Relaxed point defects in SbCd2Na3O6 (C2/c)

Each is one defect in a periodic cell, named by the atoms that it adds and removes. Nearby atoms may have rearranged, and its site needn't be the most stable one. Unless it was free, the lattice is the bulk crystal's, which may come from another functional.

One interstitial H atom (Cd12HNa18O36Sb6, charge +1), loosely relaxed in r2SCAN:
73
Lattice="8.5063 -4.9237 -0.0287 8.5063 4.9237 -0.0287 -1.9159 0 10.8013" pbc="T T T"
H 8.656 4.682 0.401
O 8.828 4.369 1.32
O 8.856 -2.659 1.49
O 6.021 -0.595 1.549
O 11.691 -0.596 1.512
O 3.528 0.838 1.52
O 9.2 0.842 1.49
O 14.868 0.836 1.466
O 6.02 2.268 1.517
O 11.683 2.269 1.49
Sb 7.989 -4.026 2.662
Cd 5.177 -2.437 2.683
Cd 10.87 -2.435 2.673
Cd 2.395 -0.826 2.69
Cd 8.023 -0.793 2.669
Cd 13.688 -0.812 2.672
Sb 5.193 0.835 2.694
Sb 10.859 0.834 2.657
Cd 8.015 2.429 2.681
O 7.257 4.312 3.732
O 4.367 -0.595 3.839
O 10.027 -0.595 3.807
O 1.165 0.781 3.776
O 12.52 0.837 3.825
O 10.022 2.285 3.803
O 7.196 -2.651 3.861
O 6.844 0.834 3.867
O 4.364 2.266 3.86
Na 8.989 -2.45 5.36
Na 6.155 -0.846 5.391
Na 11.813 -0.816 5.372
Na 3.304 0.806 5.395
Na 8.95 0.818 5.379
Na 14.63 0.807 5.377
Na 6.097 2.401 5.449
Na 11.805 2.439 5.373
Na 8.966 4.084 5.377
O 5.076 -2.291 6.929
O 10.74 -2.273 6.889
O 8.253 -0.853 6.899
O 2.591 -0.85 6.91
O 13.931 -0.822 6.944
O 5.074 0.583 6.934
O 10.745 0.59 6.919
O 7.893 2.663 6.935
O 7.88 -4.336 6.982
Cd 7.074 -2.494 8.094
Sb 4.248 -0.849 8.088
Sb 9.911 -0.84 8.06
Cd 1.417 0.792 8.067
Cd 7.076 0.793 8.073
Cd 12.758 0.801 8.084
Cd 4.24 2.426 8.071
Cd 9.919 2.438 8.056
Sb 7.083 4.068 8.148
O 9.095 -2.271 9.24
O 11.564 -0.85 9.239
O 3.413 0.586 9.231
O 9.083 0.59 9.213
O 3.421 -2.28 9.256
O 5.908 -0.857 9.255
O 0.257 -0.849 9.309
O 6.242 2.626 9.288
O 6.288 -4.399 9.401
Na 8.309 -3.895 10.704
Na 5.199 -2.506 10.746
Na 13.362 -0.974 10.694
Na 8.073 2.349 10.703
Na 2.34 -0.845 10.78
Na 7.987 -0.808 10.752
Na 5.201 0.8 10.776
Na 10.848 0.84 10.755
Na 2.353 2.443 10.782

One interstitial H atom (Cd12HNa18O36Sb6, charge -1), loosely relaxed in r2SCAN:
73
Lattice="8.5063 -4.9237 -0.0287 8.5063 4.9237 -0.0287 -1.9159 0 10.8013" pbc="T T T"
Na 9.832 -4.151 0
Na 7.05 -2.455 0.001
Na 4.265 -0.865 0.003
Na 15.542 -0.84 -0.036
Na 7.123 0.797 0.013
Na 9.924 2.495 -0.006
H 10.818 -2.496 0.617
O 11.795 -0.415 1.524
O 14.801 0.774 1.513
O 9.223 0.857 1.499
O 6.028 2.217 1.52
O 11.681 2.342 1.518
O 8.619 -2.686 1.563
O 6.101 -0.646 1.574
O 3.656 0.631 1.552
O 8.807 4.309 1.555
Cd 10.858 -2.458 2.427
Sb 7.965 -4.109 2.72
Cd 5.194 -2.456 2.708
Cd 13.666 -0.851 2.669
Cd 2.354 -0.778 2.727
Cd 8.067 -0.835 2.701
Sb 5.221 0.778 2.714
Sb 10.889 0.874 2.677
Cd 8.022 2.463 2.669
O 10.069 -0.61 3.778
O 4.348 2.235 3.832
O 7.154 -2.7 3.939
O 4.411 -0.628 3.919
O 1.168 0.844 3.862
O 6.88 0.827 3.887
O 12.52 0.874 3.896
O 10.031 2.283 3.859
O 7.171 4.287 3.868
Na 8.999 -2.44 5.315
Na 11.825 -0.841 5.299
Na 8.954 0.834 5.322
Na 3.321 -2.416 5.381
Na 6.192 -0.856 5.395
Na 0.473 -0.822 5.391
Na 14.583 0.814 5.359
Na 3.274 0.85 5.363
Na 6.128 2.466 5.364
O 10.775 -2.247 6.821
O 8.25 -0.794 6.822
O 7.893 -4.33 6.92
O 5.069 -2.258 6.93
O 2.582 -0.819 6.92
O 13.919 -0.844 6.873
O 5.071 0.602 6.939
O 10.759 0.629 6.863
O 7.898 2.667 6.895
Sb 9.923 -0.808 7.979
Cd 12.744 0.815 8.041
Cd 9.909 2.461 8.049
Cd 7.083 -2.465 8.061
Sb 4.245 -0.825 8.089
Cd 1.403 0.824 8.074
Cd 7.083 0.814 8.059
Cd 4.236 2.45 8.074
Sb 7.07 4.09 8.069
O 9.101 -2.236 9.063
O 6.225 -4.33 9.211
O 3.409 -2.257 9.249
O 11.564 -0.828 9.191
O 3.412 0.601 9.235
O 9.099 0.615 9.159
O 6.248 2.661 9.244
O 0.22 -0.83 9.265
O 5.904 -0.828 9.251
Na 8.062 -0.772 10.738
Na 10.875 0.857 10.755
Na 2.331 2.388 10.758

One interstitial H atom (Cd12HNa18O36Sb6, atomic moments summing to 0.7 μB), loosely relaxed in r2SCAN:
73
Lattice="8.5063 -4.9237 -0.0287 8.5063 4.9237 -0.0287 -1.9159 0 10.8013" pbc="T T T"
Na 7.067 -2.453 -0.011
Na 4.237 -0.847 -0.014
Na 7.119 0.814 -0.011
Na 12.783 0.824 -0.043
Na 9.925 2.477 -0.029
H 10.909 -2.445 0.627
O 8.778 -2.676 1.519
O 6.045 -0.617 1.545
O 11.72 -0.535 1.518
O 3.571 0.76 1.522
O 9.207 0.843 1.497
O 14.852 0.814 1.487
O 6.023 2.242 1.516
O 11.685 2.284 1.5
O 8.841 4.315 1.537
Cd 10.859 -2.453 2.634
Sb 8.003 -4.105 2.692
Cd 5.191 -2.454 2.691
Cd 2.355 -0.809 2.708
Cd 8.036 -0.821 2.684
Cd 13.689 -0.824 2.653
Sb 5.208 0.81 2.696
Sb 10.865 0.851 2.674
Cd 8.025 2.47 2.675
O 10.042 -0.607 3.801
O 12.521 0.844 3.848
O 4.355 2.252 3.839
O 10.032 2.268 3.847
O 7.188 4.308 3.839
O 7.188 -2.674 3.87
O 4.374 -0.61 3.853
O 1.179 0.838 3.864
O 6.861 0.829 3.867
Na 11.82 -0.823 5.347
Na 14.61 0.824 5.35
Na 8.975 -2.458 5.36
Na 3.307 -2.448 5.389
Na 0.478 -0.825 5.4
Na 6.155 -0.835 5.387
Na 3.279 0.831 5.379
Na 8.948 0.832 5.357
Na 6.135 2.476 5.363
O 7.899 -4.325 6.92
O 5.066 -2.26 6.919
O 10.744 -2.261 6.872
O 2.579 -0.828 6.917
O 8.247 -0.827 6.877
O 13.918 -0.836 6.865
O 5.064 0.6 6.933
O 10.743 0.607 6.897
O 7.898 2.664 6.894
Sb 9.916 -0.825 8.037
Cd 12.742 0.814 8.046
Cd 7.075 -2.474 8.071
Sb 4.24 -0.828 8.085
Cd 1.398 0.813 8.082
Cd 7.072 0.815 8.056
Cd 4.242 2.45 8.061
Cd 9.909 2.453 8.054
Sb 7.069 4.091 8.063
O 6.233 -4.329 9.212
O 9.09 -2.254 9.186
O 11.572 -0.835 9.215
O 3.409 0.606 9.234
O 9.086 0.609 9.189
O 6.246 2.661 9.238
O 3.409 -2.257 9.253
O 0.221 -0.835 9.263
O 5.901 -0.83 9.254
Na 13.651 -0.827 10.745
Na 7.983 -0.749 10.717
Na 2.437 2.367 10.705
Na -0.557 0.762 10.793
